Computed properties of AlIn3Se10 (P1)

AlIn3Se10 was derived from In2Se5 (Cc; itself a constructed crystal) by replacing 25% of the In by Al in an ordered pattern.

The geometry is from HSE06+D3 (VASP, 450 eV cutoff). Values from r2SCAN+D3(BJ) (VASP) follow a separate relaxation.

Computing times, on virtual CPUs of a shared Intel Xeon server
Method | k-points | One run
HSE06+D3 (VASP) | 3×3×1 | 8.5 min on 8 CPUs
r2SCAN+D3(BJ) (VASP) | 6×6×2 | 4.9 min on 4 CPUs
Hartree-Fock (VASP) | 3×3×1 | 6.7 min on 6 CPUs
One run is the wall time to compute the 14-atom cell from scratch, at fixed geometry with those k-points, plus any analysis of its bands, orbitals and charges, which differs between methods. Semilocal runs correct the energies, forces and stresses of HSE06+D3 (VASP) for a coarse k-mesh, and a single run's time leaves them out.

HSE06+D3 (VASP): In tests on layered crystals, this functional mostly had a layer's own lattice within 1%, but put the layers 2 to 3% too far apart. The HSE06+D3 k-mesh is coarse, which can put its gap about 0.1 eV off.

The crystal is triclinic (P1). Its primitive cell in extended XYZ format, in Å:
14
Lattice="4.0274 -0.0162 -0.1279 1.984 7.7885 -0.0972 -0.879 -0.0525 12.546" pbc="T T T"
Se 3.562 0.282 3.484
Se 5.189 7.435 9.733
Se 3.293 4.868 5.069
Se 0.824 2.765 11.435
Se 1.909 5.428 6.932
Se 4.315 2.104 0.55
Se 1.803 4.345 3.313
Se 3.385 3.368 9.558
Se 1.662 1.639 6.672
Se 4.174 6.381 0.281
Al 1.271 7.644 12.307
In -0.384 0.053 6.285
In 3.174 5.8 10.2
In 1.556 1.911 3.978

At 0 K, the machine-learned potential PET-MAD-S 1.6+D3(BJ) finds no imaginary vibration in a supercell of 28 atoms. Its HSE06+D3 energy of mixing from In2Se5 and Al2Se5 in the Cc structure is +7 meV/atom.

Band gap (eV): HSE06+D3 gives 2.14, r2SCAN+D3(BJ) gives 1.60
Formation energy (eV/atom): r2SCAN+D3(BJ) gives −0.513
Volume per atom (Å³): HSE06+D3 gives 28.08, r2SCAN+D3(BJ) gives 27.22

In HSE06+D3 the gap is indirect; the conduction edge is mainly In s, Se p and Se s. Hartree-Fock typically makes a semiconductor's gap 5.9 eV too wide. Hartree-Fock in the program VASP disagrees on the band gap, giving 8.20 eV. Rev-vdW-DF2 in the program VASP disagrees on the band gap, giving 1.03 eV.